Relaxed structures from a DFT study of the gas-phase insertion Pt(CH3)2(cod) + SiH2 → Pt(SiH2CH3)(CH3)(cod); cod: 1,5-cyclooctadiene

They can include metastable forms and fragments. Learned potentials proposed many of the starting structures.

A free molecule (10 C, 20 H, 1 Pt and 1 Si atoms, singlet), relaxed in ωB97X-D3(BJ):
32
pbc="F F F"
Pt -0.286 -0.518 -0.285
C 0.005 -2.46 -0.943
H -0.831 -2.936 -1.479
H 0.873 -2.472 -1.628
H 0.255 -3.109 -0.085
C -0.979 -0.724 -3.731
H -0.149 -0.026 -3.922
H -1.714 -0.612 -4.544
H -0.575 -1.747 -3.769
Si -1.76 -0.375 -2.055
H -2.346 1.008 -2.13
H -2.935 -1.286 -1.89
C 1.73 -0.526 0.933
H 2.229 -1.384 0.47
C 0.765 -0.791 1.864
H 0.528 -1.843 2.055
C 0.142 0.224 2.802
H -0.083 -0.278 3.756
H 0.877 1.005 3.04
C -1.16 0.847 2.262
H -1.987 0.137 2.422
H -1.413 1.749 2.848
C -1.146 1.183 0.786
H -2.14 1.333 0.351
C -0.062 1.653 0.049
H -0.297 2.108 -0.919
C 1.309 1.996 0.619
H 1.195 2.392 1.638
H 1.732 2.823 0.028
C 2.315 0.828 0.597
H 2.747 0.751 -0.413
H 3.16 1.048 1.274

The products' complex (10 C, 20 H, 1 Pt and 1 Si atoms, singlet), relaxed in ωB97X-D3(BJ):
32
pbc="F F F"
Pt 0.106 0.632 -0.307
C 0.552 0.425 -3.756
H 0.164 -0.606 -3.712
H 1.216 0.503 -4.631
H -0.305 1.098 -3.911
C -0.699 2.438 -0.921
H -1.766 2.494 -0.639
H -0.169 3.244 -0.381
H -0.627 2.684 -1.992
C 1.314 -0.888 0.742
H 2.337 -0.711 0.397
C 0.461 -1.519 -0.161
H 0.895 -1.82 -1.122
C -0.862 -2.183 0.156
H -0.695 -3.244 0.42
H -1.45 -2.19 -0.776
C -1.688 -1.497 1.261
H -1.351 -1.82 2.255
H -2.732 -1.835 1.175
C -1.671 0.017 1.185
H -2.515 0.489 0.671
C -0.81 0.84 1.857
H -1.043 1.91 1.866
C 0.344 0.416 2.738
H -0.013 0.257 3.771
H 1.042 1.267 2.785
C 1.111 -0.829 2.251
H 0.615 -1.749 2.593
H 2.1 -0.832 2.733
Si 1.458 0.858 -2.162
H 2.046 2.223 -2.315
H 2.634 -0.076 -2.069
